Relaxed point defects in K2ZnGeO4 (Pca21)

Each is one defect in a periodic cell, named by the atoms that it adds and removes. Nearby atoms may have rearranged, and its site needn't be the most stable one. Unless it was free, the lattice is the bulk crystal's, which may come from another functional.

One interstitial Ge atom (Ge17K32O64Zn16, charge +2), loosely relaxed in r2SCAN:
129
Lattice="0 -11.0268 0 -11.0653 0 0 0 0 -15.8956" pbc="T T T"
Zn -8.203 -8.043 -15.859
K -10.951 -5.646 -15.854
Zn -2.693 -2.944 -15.853
K -5.182 -10.961 -15.835
Zn -2.685 -8.547 -15.802
K -5.315 -5.471 -15.837
O -6.485 -8.705 -15.181
O -0.962 -7.848 -15.153
O -6.755 -3.09 -15.236
O -0.996 -2.131 -15.201
Ge -8.347 -4.074 -14.941
O -9.31 -2.386 -14.525
O -3.934 -3.253 -14.372
O -3.776 -9.042 -14.274
O -9.289 -8.183 -14.262
K -2.613 -5.838 -13.984
Ge -11.041 -2.712 -13.891
K -8.071 -10.604 -13.793
Ge -5.372 -8.401 -13.828
Ge -10.996 -8.32 -13.789
Ge -5.553 -2.794 -13.837
K -2.619 -0.371 -13.827
O -0.266 -4.416 -13.57
O -5.284 -6.663 -13.531
O -5.795 -1.088 -13.504
O -0.319 -10.006 -13.425
K -7.86 -6.282 -13.212
O -6.022 -3.818 -12.487
O -0.131 -1.863 -12.364
O -5.924 -9.23 -12.344
O -0.173 -7.329 -12.338
Zn -5.334 -5.571 -11.894
Zn -10.975 -5.441 -11.902
Zn -10.99 -11.022 -11.822
K -2.611 -8.553 -11.81
K -2.548 -3.102 -11.799
K -8.246 -2.447 -11.799
Zn -5.482 -0.054 -11.838
O -3.514 -5.81 -11.396
O -9.19 -4.898 -11.355
O -9.154 -10.706 -11.275
K -8.331 -8.274 -11.318
O -3.677 -0.557 -11.324
O -6.684 -6.154 -10.61
O -1.154 -10.476 -10.441
O -1.027 -4.991 -10.376
O -6.645 -0.677 -10.403
Ge -8.153 -5.336 -9.989
Ge -2.58 -5.705 -9.899
K -5.259 -2.844 -9.904
Ge -2.652 -0.239 -9.908
Ge -8.158 -10.973 -9.831
K -11.001 -8.26 -9.792
K -5.303 -8.314 -9.806
K -10.82 -2.784 -9.812
O -2.294 -7.329 -9.265
O -2.164 -1.795 -9.215
O -7.637 -3.874 -9.141
O -7.699 -9.446 -9.039
O -8.962 -6.527 -8.955
O -3.394 -10.198 -8.705
O -3.346 -4.68 -8.683
O -8.982 -0.999 -8.69
Zn -8.443 -8.06 -7.861
K -0.167 -5.649 -7.883
K -5.748 -5.473 -7.944
K -0.267 -0.061 -7.897
K -5.727 -0.032 -7.9
Zn -2.903 -8.501 -7.84
Zn -2.843 -2.985 -7.849
Zn -8.395 -2.648 -7.845
O -4.563 -2.263 -7.257
O -10.156 -8.795 -7.248
O -4.551 -7.659 -7.206
O -10.088 -3.407 -7.196
O -7.29 -7.664 -6.375
O -1.781 -8.721 -6.27
O -1.747 -3.228 -6.271
O -7.283 -2.288 -6.316
K -8.485 -10.723 -6.143
K -2.956 -5.79 -5.971
K -2.98 -0.307 -5.963
Ge -5.642 -8.136 -5.894
K -8.417 -5.158 -5.89
Ge -0.059 -2.856 -5.866
Ge -5.606 -2.691 -5.893
Ge -0.092 -8.363 -5.848
O -5.346 -9.858 -5.619
O -10.779 -1.143 -5.554
O -10.815 -6.656 -5.481
O -5.372 -4.414 -5.543
O -10.739 -9.286 -4.388
O -5.346 -7.276 -4.358
O -5.224 -1.751 -4.433
O -10.748 -3.709 -4.347
Zn -5.664 -10.916 -4.024
K -8.48 -7.818 -3.982
K -8.453 -2.296 -3.962
K -2.993 -8.556 -3.86
Zn -0.137 -5.539 -3.941
Zn -5.617 -5.409 -3.903
K -2.931 -3.088 -3.864
Zn -0.09 -0.103 -3.948
O -7.53 -10.435 -3.654
O -1.903 -0.591 -3.444
O -1.92 -6.059 -3.345
O -7.407 -4.792 -3.251
O -4.466 -10.454 -2.562
O -4.433 -4.901 -2.451
O -9.978 -5.926 -2.435
O -9.93 -0.544 -2.407
Ge -8.475 -10.568 -2.185
Ge -2.942 -0.198 -2.066
K -0.311 -8.192 -2.019
K -5.73 -2.643 -1.987
K -5.767 -8.236 -1.908
Ge -2.933 -5.7 -1.935
Ge -8.451 -5.245 -1.923
K -0.303 -2.759 -1.933
O -8.873 -8.995 -1.504
O -3.395 -1.698 -1.237
O -3.412 -7.19 -1.099
O -2.14 -10.078 -0.984
O -7.5 -0.444 -0.977
O -8.843 -3.724 -0.903
O -2.12 -4.598 -0.803
O -7.737 -6.235 -0.645
Zn -8.377 -1.871 -0.299
K -10.947 -10.777 -0.003

One interstitial Ge atom (Ge17K32O64Zn16, charge +3, atomic moments summing to 0.8 μB), loosely relaxed in r2SCAN:
129
Lattice="0 -11.0268 0 -11.0653 0 0 0 0 -15.8956" pbc="T T T"
K -10.818 -10.7 -15.867
Zn -8.148 -2.555 -15.893
Zn -2.619 -8.492 -15.801
Zn -8.166 -8.074 -15.813
K -5.568 -5.852 -15.831
K -10.587 -5.617 -15.668
O -6.168 -3.061 -15.561
O -0.501 -2.058 -15.278
O -6.398 -8.713 -15.244
O -0.856 -7.83 -15.209
Ge -1.972 -3.27 -15.132
O -3.847 -3.709 -14.527
O -3.7 -8.781 -14.212
O -9.243 -8.015 -14.185
O -9.042 -3.023 -14.214
K -2.626 -0.209 -14.044
Ge -5.402 -2.895 -13.915
K -8.02 -10.653 -13.753
Ge -5.392 -8.407 -13.81
Ge -10.958 -8.284 -13.789
K -2.687 -6.17 -13.773
O -0.832 -4.114 -13.807
Ge -10.71 -2.702 -13.81
K -7.98 -5.429 -13.733
O -5.403 -1.188 -13.552
O -0.261 -9.969 -13.405
O -5.637 -6.701 -13.419
O -5.944 -3.832 -12.543
O -5.869 -9.358 -12.394
O -0.338 -7.283 -12.386
O -10.966 -1.867 -12.306
Zn -5.344 -0.121 -11.851
Zn -10.899 -10.978 -11.808
Zn -5.419 -5.616 -11.839
K -2.523 -3.041 -11.752
K -2.571 -8.691 -11.685
K -8.092 -8.006 -11.668
Zn -10.984 -5.602 -11.65
K -8.14 -2.445 -11.691
O -9.201 -5.025 -11.388
O -3.491 -0.471 -11.426
O -9.096 -10.517 -11.251
O -3.625 -6.062 -11.299
O -1.014 -10.541 -10.358
O -6.657 -6.024 -10.418
O -1.149 -4.901 -10.41
O -6.577 -0.594 -10.428
K -5.256 -8.262 -9.864
Ge -2.624 -5.771 -9.874
Ge -8.196 -5.29 -9.924
K -5.338 -2.894 -9.94
Ge -2.569 -0.256 -9.925
Ge -8.059 -10.811 -9.844
K -10.769 -8.348 -9.783
K -10.779 -2.715 -9.767
O -2.179 -1.844 -9.262
O -2.091 -7.31 -9.179
O -7.808 -3.717 -9.226
O -7.614 -9.254 -9.112
O -3.362 -10.201 -8.774
O -8.987 -6.398 -8.8
O -3.417 -4.745 -8.685
O -8.796 -0.82 -8.608
K -5.68 -10.982 -7.91
Zn -2.846 -8.542 -7.865
K -0.229 -5.529 -7.9
Zn -2.93 -3.016 -7.932
K -0.166 -0.023 -7.867
Zn -8.353 -7.992 -7.82
K -5.807 -5.422 -7.823
Zn -8.378 -2.54 -7.787
O -4.694 -2.331 -7.417
O -4.533 -7.742 -7.243
O -10.124 -3.264 -7.204
O -10.032 -8.775 -7.142
O -1.847 -3.152 -6.36
O -1.759 -8.882 -6.307
O -7.221 -7.482 -6.31
O -7.291 -2.545 -6.173
K -8.423 -10.726 -5.956
K -2.878 -5.848 -6.006
K -2.938 -0.367 -5.981
Ge -0.121 -8.357 -5.862
Ge -5.605 -8.109 -5.888
K -8.622 -5.171 -5.898
Ge -0.178 -2.799 -5.912
Ge -5.54 -2.707 -5.919
O -5.641 -9.84 -5.55
O -0.01 -6.616 -5.529
O -10.893 -1.1 -5.515
O -5.087 -4.355 -5.401
O -4.987 -1.662 -4.603
O -5.069 -7.297 -4.377
O -10.951 -3.725 -4.425
O -10.815 -9.201 -4.345
Zn -5.578 -10.951 -3.984
K -8.493 -7.9 -3.953
Zn -5.616 -5.512 -4.004
K -8.826 -2.302 -4.036
Zn -0.205 -5.556 -3.919
K -2.87 -3.129 -3.916
Zn -0.179 -0.015 -3.931
K -2.79 -8.526 -3.748
O -1.943 -0.641 -3.353
O -7.373 -5.278 -3.335
O -7.378 -0.124 -3.251
O -2.035 -5.825 -3.231
K -6.32 -2.68 -2.593
O -4.449 -10.478 -2.479
O -10.033 -5.985 -2.488
O -10.072 -0.397 -2.416
K -5.761 -8.284 -1.975
Ge -8.502 -5.268 -1.97
O -4.331 -4.547 -1.994
K -0.219 -2.69 -1.997
Ge -2.931 -0.203 -1.962
Ge -8.481 -10.836 -1.916
K -0.082 -8.28 -1.908
Ge -2.856 -5.555 -1.714
O -8.557 -9.106 -1.517
O -8.732 -3.566 -1.53
O -3.398 -7.05 -0.98
O -2.108 -10.043 -0.94
O -3.289 -1.643 -0.934
O -1.833 -4.526 -0.576
Zn -4.363 -3.165 -0.616
O -8.003 -6.2 -0.548
O -8.081 -0.666 -0.4
K -5.524 -0.052 -0.066

One interstitial Ge atom (Ge17K32O64Zn16, charge +1, atomic moments summing to 0.7 μB), loosely relaxed in r2SCAN:
129
Lattice="0 -11.0268 0 -11.0653 0 0 0 0 -15.8956" pbc="T T T"
K -5.243 -11.01 -15.863
Zn -8.205 -8.094 -15.882
Zn -2.693 -8.534 -15.795
K -10.914 -5.586 -15.79
K -5.337 -5.475 -15.848
Zn -2.653 -2.942 -15.826
O -6.504 -8.751 -15.158
O -6.633 -3.038 -15.208
O -0.949 -2.155 -15.167
O -0.976 -7.82 -15.135
Ge -8.23 -4.001 -14.982
O -3.788 -9.039 -14.272
O -9.304 -8.209 -14.282
O -3.864 -3.246 -14.327
O -9.267 -2.551 -14.305
K -2.659 -5.835 -13.991
K -8.072 -10.641 -13.766
Ge -5.387 -8.412 -13.82
Ge -11.005 -8.326 -13.784
Ge -11.032 -2.751 -13.825
Ge -5.488 -2.777 -13.804
K -2.632 -0.397 -13.836
O -5.31 -6.666 -13.534
O -0.387 -4.434 -13.491
O -5.701 -1.064 -13.474
O -0.359 -10.002 -13.413
K -7.905 -6.294 -13.232
O -5.947 -3.774 -12.422
O -5.92 -9.217 -12.316
O -0.137 -7.352 -12.313
O -0.188 -1.867 -12.318
Zn -5.353 -5.568 -11.897
Zn -10.989 -5.458 -11.886
K -2.598 -8.581 -11.825
K -2.559 -3.129 -11.79
Zn -11.005 -0.003 -11.823
Zn -5.465 -0.04 -11.824
K -8.211 -2.468 -11.748
O -3.524 -5.784 -11.388
O -9.162 -10.699 -11.281
K -8.337 -8.261 -11.327
O -9.193 -4.932 -11.347
O -3.656 -0.512 -11.309
O -6.69 -6.162 -10.598
O -1.135 -10.472 -10.403
O -6.64 -0.656 -10.386
O -1.018 -5.031 -10.333
Ge -8.153 -5.335 -9.976
Ge -2.589 -5.725 -9.89
K -5.241 -2.823 -9.893
Ge -2.636 -0.239 -9.887
Ge -8.164 -10.957 -9.839
K -5.299 -8.32 -9.807
K -11 -8.235 -9.78
K -10.83 -2.791 -9.811
O -2.337 -7.376 -9.307
O -7.641 -3.85 -9.163
O -2.173 -1.815 -9.221
O -7.714 -9.43 -9.042
O -8.954 -6.495 -8.903
O -3.376 -10.229 -8.653
O -8.996 -0.987 -8.705
O -3.329 -4.716 -8.643
K -0.193 -5.621 -7.858
K -5.756 -5.454 -7.938
Zn -8.4 -2.63 -7.852
K -5.738 -0.02 -7.884
K -0.276 -0.03 -7.898
Zn -2.92 -8.499 -7.832
Zn -8.442 -8.057 -7.846
Zn -2.846 -2.995 -7.842
O -4.567 -2.267 -7.266
O -10.168 -8.77 -7.241
O -4.578 -7.653 -7.234
O -10.088 -3.392 -7.196
O -7.294 -7.682 -6.352
O -1.795 -8.658 -6.268
O -1.75 -3.237 -6.268
O -7.283 -2.279 -6.33
K -8.524 -10.725 -6.161
K -2.988 -0.306 -5.955
Ge -5.636 -8.146 -5.896
K -2.983 -5.803 -5.944
K -8.429 -5.16 -5.914
Ge -0.065 -2.838 -5.869
Ge -5.609 -2.688 -5.896
Ge -0.104 -8.318 -5.845
O -5.283 -9.855 -5.621
O -10.817 -1.116 -5.59
O -10.807 -6.615 -5.477
O -5.369 -4.409 -5.544
O -10.785 -9.235 -4.38
O -5.303 -7.272 -4.378
O -5.227 -1.747 -4.44
O -10.746 -3.677 -4.348
Zn -5.697 -10.917 -4.025
Zn -0.102 -0.07 -3.974
K -8.495 -7.787 -3.948
Zn -0.135 -5.506 -3.926
Zn -5.634 -5.419 -3.903
K -8.408 -2.322 -3.936
O -7.537 -10.299 -3.773
K -2.98 -8.571 -3.847
K -2.931 -3.079 -3.846
O -1.914 -0.551 -3.459
O -1.92 -6.045 -3.349
O -7.443 -4.841 -3.329
O -4.477 -10.462 -2.581
O -4.431 -4.916 -2.459
O -9.911 -0.543 -2.532
O -10.013 -5.894 -2.401
Ge -8.424 -10.609 -2.28
Ge -2.961 -0.2 -2.074
K -0.3 -8.175 -1.998
K -5.749 -2.699 -1.956
K -5.771 -8.248 -1.923
Ge -2.93 -5.702 -1.931
Ge -8.437 -5.263 -1.941
K -0.263 -2.753 -1.913
O -8.881 -9.1 -1.484
O -7.324 -0.652 -1.366
O -3.355 -1.726 -1.258
O -3.415 -7.196 -1.108
O -2.195 -10.069 -0.981
O -8.742 -3.731 -0.941
O -7.657 -6.385 -0.827
O -2.118 -4.614 -0.787
Zn -8.644 -1.642 -0.375
K -11.01 -10.716 -0.04

O in place of one K atom (Ge16K31O65Zn16, charge +1), loosely relaxed in r2SCAN:
128
Lattice="0 -11.0268 0 -11.0653 0 0 0 0 -15.8956" pbc="T T T"
K -10.816 -5.514 -15.852
K -5.349 -0.022 -15.881
K -10.896 -11.002 -15.817
Zn -2.684 -8.482 -15.827
Zn -2.667 -3.008 -15.811
Zn -8.206 -2.6 -15.808
Zn -8.168 -8.032 -15.733
O -6.451 -8.781 -15.189
O -0.965 -7.743 -15.198
O -6.485 -3.315 -15.195
O -0.97 -2.234 -15.179
O -3.734 -8.764 -14.222
O -9.32 -7.713 -14.209
O -3.765 -3.263 -14.247
O -9.301 -2.323 -14.24
K -8.114 -10.73 -13.964
K -2.61 -5.846 -13.888
K -8.101 -5.194 -13.878
K -2.595 -0.313 -13.92
Ge -5.414 -8.343 -13.821
Ge -10.994 -8.175 -13.822
Ge -5.443 -2.847 -13.836
Ge -10.991 -2.703 -13.824
O -0.187 -9.899 -13.488
O -5.676 -6.616 -13.501
O -0.218 -4.423 -13.512
O -5.698 -1.118 -13.519
O -5.832 -9.246 -12.346
O -0.354 -7.29 -12.338
O -5.836 -3.73 -12.343
O -0.306 -1.789 -12.348
Zn -10.959 -10.971 -11.889
Zn -5.429 -5.573 -11.877
Zn -10.979 -5.454 -11.889
Zn -5.419 -0.065 -11.896
K -2.612 -8.623 -11.762
K -8.131 -7.958 -11.788
K -2.618 -3.075 -11.785
K -8.133 -2.413 -11.792
O -9.116 -10.566 -11.402
O -9.17 -4.963 -11.352
O -3.586 -0.482 -11.365
O -3.645 -6.089 -11.274
O -1.127 -4.927 -10.455
O -1.063 -10.468 -10.413
O -6.648 -6.064 -10.44
O -6.597 -0.567 -10.433
Ge -8.126 -10.82 -9.952
K -5.278 -8.28 -9.875
K -10.785 -8.249 -9.902
Ge -2.6 -5.747 -9.884
Ge -8.153 -5.265 -9.931
K -5.287 -2.79 -9.862
K -10.78 -2.721 -9.882
Ge -2.583 -0.228 -9.924
O -7.697 -9.252 -9.244
O -7.704 -3.724 -9.18
O -2.135 -1.784 -9.207
O -2.069 -7.26 -9.113
O -8.947 -6.359 -8.784
O -8.907 -0.861 -8.779
O -3.37 -10.192 -8.742
O -3.367 -4.68 -8.692
K -0.179 -5.412 -7.991
K -5.768 -10.966 -7.907
Zn -2.855 -8.526 -7.872
Zn -8.336 -7.991 -7.934
K -5.783 -5.48 -7.899
Zn -2.864 -2.978 -7.867
K -0.166 -0.053 -7.899
Zn -8.373 -2.499 -7.816
O -10.055 -8.756 -7.265
O -4.516 -7.737 -7.251
O -4.567 -2.21 -7.272
O -10.065 -3.263 -7.183
O -7.23 -7.726 -6.395
O -1.724 -8.902 -6.297
O -1.755 -3.146 -6.282
O -7.258 -2.107 -6.291
Ge -0.12 -8.234 -6.048
K -2.959 -5.778 -5.972
K -2.981 -0.325 -6.002
Ge -5.589 -8.149 -5.893
Ge -0.067 -2.802 -5.854
Ge -5.607 -2.631 -5.895
K -8.355 -10.463 -5.849
K -8.526 -5.489 -5.675
O -0.054 -6.54 -5.649
O -5.387 -4.359 -5.575
O -5.37 -9.874 -5.526
O -10.805 -1.076 -5.522
O -10.784 -9.208 -4.451
O -5.125 -7.21 -4.46
O -5.146 -1.752 -4.417
O -10.812 -3.695 -4.348
Zn -5.608 -10.963 -3.933
O -9.532 -8.748 -3.95
Zn -0.146 -5.556 -3.941
Zn -5.594 -5.404 -3.943
K -8.448 -2.387 -3.871
Zn -0.133 -0.212 -3.873
K -2.94 -8.585 -3.795
K -2.881 -3.05 -3.811
O -1.984 -0.375 -3.461
O -1.894 -6.096 -3.351
O -7.433 -10.629 -3.325
O -7.338 -4.846 -3.297
O -9.914 -6.079 -2.613
O -4.384 -4.899 -2.506
O -4.478 -10.434 -2.447
O -10.017 -0.544 -2.431
K -6.063 -8.243 -2.137
Ge -2.928 -5.75 -1.952
Ge -8.425 -5.324 -1.994
Ge -2.947 -0.183 -1.977
Ge -8.483 -10.828 -1.916
K -0.098 -8.292 -1.866
K -5.762 -2.725 -1.935
K -0.244 -2.814 -1.848
O -3.316 -1.768 -1.279
O -3.466 -7.278 -1.23
O -8.979 -3.828 -1.197
O -8.906 -9.408 -0.969
O -2.148 -10.152 -0.809
O -7.719 -6.387 -0.776
O -2.129 -4.685 -0.78
O -7.699 -0.958 -0.813
K -5.349 -5.598 -0.008

O in place of one K atom (Ge16K31O65Zn16, charge -1), loosely relaxed in r2SCAN:
128
Lattice="0 -11.0268 0 -11.0653 0 0 0 0 -15.8956" pbc="T T T"
K -5.366 -11.002 -15.887
Zn -8.104 -7.915 -15.87
K -5.281 -5.483 -15.88
Zn -8.214 -2.588 -15.873
Zn -2.694 -8.433 -15.845
Zn -2.665 -2.978 -15.787
O -1.09 -7.531 -15.161
O -6.463 -3.249 -15.243
O -6.576 -8.824 -15.078
O -0.969 -2.243 -15.116
O -9.344 -7.231 -14.569
O -3.802 -8.766 -14.286
O -3.785 -3.259 -14.228
O -9.253 -2.567 -14.243
K -2.64 -0.327 -14.197
K -8.2 -10.921 -14.09
O -10.542 -9.694 -14.112
Ge -10.877 -7.919 -14.024
K -2.698 -5.789 -13.912
K -8.06 -5.066 -13.863
Ge -5.452 -8.333 -13.802
Ge -10.967 -2.763 -13.814
Ge -5.464 -2.814 -13.844
O -5.683 -6.594 -13.533
O -0.323 -4.47 -13.506
O -5.709 -1.09 -13.522
O -0.643 -10.079 -13.249
O -0.095 -7.373 -12.368
O -5.902 -3.722 -12.373
O -5.808 -9.198 -12.293
O -0.112 -1.947 -12.246
K -8.211 -7.993 -11.958
K -2.514 -8.658 -11.884
Zn -5.469 -5.57 -11.893
Zn -10.974 -5.472 -11.905
Zn -5.434 -0.043 -11.904
K -2.543 -3.076 -11.835
Zn -10.977 -0.084 -11.772
K -8.208 -2.421 -11.749
O -9.147 -10.562 -11.378
O -3.583 -0.431 -11.388
O -3.645 -5.986 -11.343
O -9.181 -4.964 -11.323
O -6.682 -6.139 -10.475
O -1.096 -5.026 -10.426
O -6.618 -0.58 -10.436
O -1.066 -10.541 -10.314
Ge -8.143 -10.833 -9.943
K -10.801 -8.309 -9.887
K -5.284 -8.32 -9.877
Ge -2.609 -5.802 -9.922
Ge -8.165 -5.328 -9.924
K -5.275 -2.809 -9.916
Ge -2.619 -0.273 -9.911
K -10.836 -2.831 -9.793
O -2.194 -7.406 -9.282
O -2.244 -1.896 -9.293
O -7.725 -9.287 -9.181
O -7.674 -3.809 -9.138
O -8.967 -6.394 -8.754
O -8.931 -0.894 -8.775
O -3.363 -10.298 -8.65
O -3.314 -4.797 -8.641
K -5.748 -5.531 -7.961
Zn -2.876 -8.56 -7.875
Zn -8.438 -8.056 -7.856
K -0.261 -5.572 -7.908
Zn -2.894 -3.039 -7.868
K -0.239 -0.088 -7.852
K -5.77 -0.003 -7.931
Zn -8.406 -2.549 -7.846
O -4.582 -7.786 -7.278
O -4.611 -2.279 -7.323
O -10.134 -8.825 -7.21
O -10.111 -3.316 -7.187
O -1.795 -8.758 -6.283
O -7.291 -7.755 -6.325
O -1.781 -3.175 -6.288
O -7.29 -2.247 -6.294
K -8.466 -10.735 -6.001
K -8.492 -5.23 -6.017
Ge -0.118 -8.336 -5.858
Ge -5.619 -8.213 -5.901
K -2.984 -5.854 -5.949
Ge -5.61 -2.716 -5.919
K -3.015 -0.343 -5.925
Ge -0.094 -2.846 -5.826
O -5.437 -9.946 -5.59
O -10.917 -6.607 -5.566
O -5.388 -4.447 -5.632
O -10.821 -1.13 -5.501
O -5.107 -1.816 -4.475
O -10.822 -9.202 -4.354
O -5.185 -7.314 -4.431
O -10.844 -3.735 -4.323
Zn -5.666 -5.464 -3.984
Zn -5.65 0.001 -3.972
K -8.463 -7.993 -3.883
Zn -0.101 -5.624 -3.876
K -8.53 -2.417 -3.851
Zn -0.107 -0.039 -3.92
K -2.823 -3.09 -3.778
K -2.815 -8.571 -3.739
O -7.516 -10.843 -3.495
O -7.511 -5.022 -3.545
O -1.969 -5.98 -3.442
O -1.932 -0.511 -3.393
O -4.473 -10.475 -2.531
O -9.945 -6.188 -2.475
O -4.486 -4.905 -2.544
O -10.052 -0.367 -2.373
Ge -8.444 -5.316 -2.066
Ge -8.433 -10.829 -1.965
K -5.781 -8.25 -1.957
Ge -2.976 -5.689 -2.02
K -5.779 -2.676 -1.979
Ge -2.948 -0.185 -1.976
K -0.234 -2.51 -1.773
K -11.059 -8.715 -1.6
O -8.46 -9.147 -1.431
O -8.904 -3.746 -1.37
O -3.45 -7.204 -1.239
O -3.399 -1.696 -1.159
O -7.515 -6.311 -0.94
O -2.194 -4.58 -0.883
O -2.211 -10.081 -0.843
O -7.691 -0.889 -0.78
K -10.893 -5.317 -0.087

O in place of one K atom (Ge16K31O65Zn16, charge -3), loosely relaxed in r2SCAN:
128
Lattice="0 -11.0268 0 -11.0653 0 0 0 0 -15.8956" pbc="T T T"
K -10.944 -11.019 -15.889
Zn -2.559 -8.484 -15.891
Zn -2.677 -3.009 -15.867
Zn -8.155 -8.009 -15.796
K -10.74 -5.389 -15.82
Zn -8.227 -2.808 -15.795
O -0.847 -7.737 -15.252
O -0.931 -2.288 -15.263
O -6.389 -8.729 -15.217
O -6.476 -3.435 -15.064
O -3.647 -8.663 -14.255
O -3.699 -3.177 -14.219
O -9.315 -2.526 -14.167
K -8.121 -10.738 -14.077
O -9.245 -7.957 -14.13
K -2.655 -5.859 -14.03
K -2.617 -0.37 -13.989
Ge -5.34 -8.295 -13.861
K -8.107 -5.286 -13.869
Ge -10.967 -8.236 -13.834
Ge -5.394 -2.843 -13.814
Ge -11.044 -2.749 -13.837
O -5.699 -1.104 -13.561
O -0.313 -9.935 -13.512
O -5.632 -6.574 -13.525
O -0.401 -4.427 -13.444
O -5.713 -9.202 -12.372
O -0.392 -1.774 -12.406
O -0.315 -7.342 -12.343
O -5.689 -3.673 -12.257
Zn -5.37 -0.051 -11.957
Zn -10.985 -10.977 -11.923
Zn -5.392 -5.56 -11.881
Zn -11.01 -5.491 -11.889
K -2.605 -8.642 -11.783
K -8.09 -8.017 -11.795
K -2.64 -3.145 -11.776
K -8.078 -2.445 -11.815
O -9.107 -10.605 -11.506
O -9.185 -4.981 -11.376
O -3.546 -0.54 -11.431
O -3.592 -6.096 -11.338
O -6.656 -6.107 -10.492
O -6.552 -0.498 -10.475
O -1.056 -10.484 -10.397
O -1.095 -4.96 -10.401
Ge -8.135 -10.85 -10.041
Ge -8.166 -5.322 -9.964
K -10.817 -2.732 -9.972
Ge -2.597 -0.245 -9.959
K -10.792 -8.279 -9.86
K -5.348 -8.342 -9.863
Ge -2.599 -5.767 -9.91
K -5.311 -2.723 -9.828
O -7.833 -9.274 -9.284
O -2.091 -7.293 -9.162
O -7.699 -3.797 -9.196
O -2.142 -1.782 -9.208
O -8.906 -0.995 -8.981
O -3.509 -10.199 -8.886
O -8.971 -6.44 -8.851
O -3.434 -4.678 -8.785
Zn -2.86 -8.605 -7.948
Zn -8.395 -8.059 -7.872
K -5.828 -5.489 -7.908
K -0.161 -5.507 -7.923
Zn -2.905 -2.997 -7.905
Zn -8.424 -2.551 -7.856
K -0.02 -0.066 -7.893
K -5.977 -10.991 -7.778
O -10.216 -3.155 -7.383
O -4.502 -7.763 -7.348
O -4.579 -2.178 -7.312
O -10.04 -8.783 -7.097
O -1.767 -9.085 -6.454
O -7.137 -7.572 -6.507
O -7.253 -2.261 -6.372
O -1.836 -3.263 -6.328
K -2.979 -5.819 -6.032
Ge -0.151 -2.819 -5.952
Ge -0.222 -8.428 -5.881
Ge -5.531 -8.097 -5.942
Ge -5.587 -2.69 -5.931
K -2.907 -0.426 -5.883
O -0.252 -6.679 -5.633
O -5.27 -4.392 -5.602
O -5.477 -9.815 -5.514
K -8.591 -5.537 -5.501
O -11.052 -1.107 -5.543
K -8.394 -9.1 -4.683
O -10.722 -3.807 -4.588
O -5.008 -7.16 -4.541
O -5.122 -1.761 -4.488
O -11.056 -9.236 -4.319
Zn -5.554 -10.991 -3.951
Zn -0.253 -5.603 -3.999
K -8.503 -2.323 -3.992
Zn -5.744 -5.443 -3.941
Zn -0.088 -0.106 -3.884
K -2.782 -8.526 -3.767
K -2.966 -3.165 -3.803
O -2.108 -5.869 -3.479
O -7.337 -4.59 -3.357
O -1.842 -0.709 -3.27
O -7.274 -10.802 -3.092
O -8.197 -7.093 -3.112
O -4.313 -10.399 -2.583
O -10.307 -5.612 -2.425
O -4.538 -4.948 -2.42
O -9.933 -0.573 -2.438
K -5.996 -8.252 -2.2
Ge -8.479 -5.516 -2.216
K -10.671 -8.118 -1.988
Ge -3.013 -5.725 -1.968
K -0.094 -2.988 -2.008
K -5.971 -2.767 -1.962
Ge -2.928 -0.279 -1.95
Ge -8.403 -10.99 -1.757
O -8.781 -3.797 -1.374
O -3.41 -7.312 -1.274
O -3.53 -1.773 -1.198
O -8.841 -9.548 -0.836
O -2.229 -10.272 -0.691
O -2.198 -4.721 -0.75
O -8.103 -6.224 -0.524
O -7.704 -1.034 -0.544
K -5.342 -11.009 -0.068
K -5.588 -5.696 -0.124
